Relaxed crystal structures

CaMnRuGe2 (I-4m2), relaxed in r2SCAN:
{"group": "I-4m2", "cell": {"a": 4.044, "c": 10.956}, "sites": [["Ca", "2a", 0, 0, 0], ["Mn", "2c", 0, 0.5, 0.25], ["Ru", "2d", 0, 0.5, 0.75], ["Ge", "4e", 0, 0, 0.3797]]}

GdNiGe3 (Cmmm), relaxed in r2SCAN:
{"group": "Cmmm", "cell": {"a": 4.088, "b": 21.544, "c": 4.104}, "sites": [["Gd", "4i", 0, 0.1685, 0], ["Ni", "4j", 0, 0.3904, 0.5], ["Ge", "4i", 0, 0.4429, 0], ["Ge", "4j", 0, 0.0572, 0.5], ["Ge", "4j", 0, 0.2838, 0.5]]}

CaMnFeGe2 (I-4m2), relaxed in r2SCAN:
{"group": "I-4m2", "cell": {"a": 4.061, "c": 10.906}, "sites": [["Ca", "2a", 0, 0, 0], ["Mn", "2c", 0, 0.5, 0.25], ["Fe", "2d", 0, 0.5, 0.75], ["Ge", "4e", 0, 0, 0.3799]]}

CaMnFeGe2 (P4/nmm), relaxed in r2SCAN:
{"group": "P4/nmm", "origin": 2, "cell": {"a": 4.051, "c": 10.95}, "sites": [["Ca", "2c", 0.25, 0.25, 0.2554], ["Mn", "2a", 0.75, 0.25, 0], ["Fe", "2b", 0.75, 0.25, 0.5], ["Ge", "2c", 0.25, 0.25, 0.627], ["Ge", "2c", 0.25, 0.25, 0.8615]]}
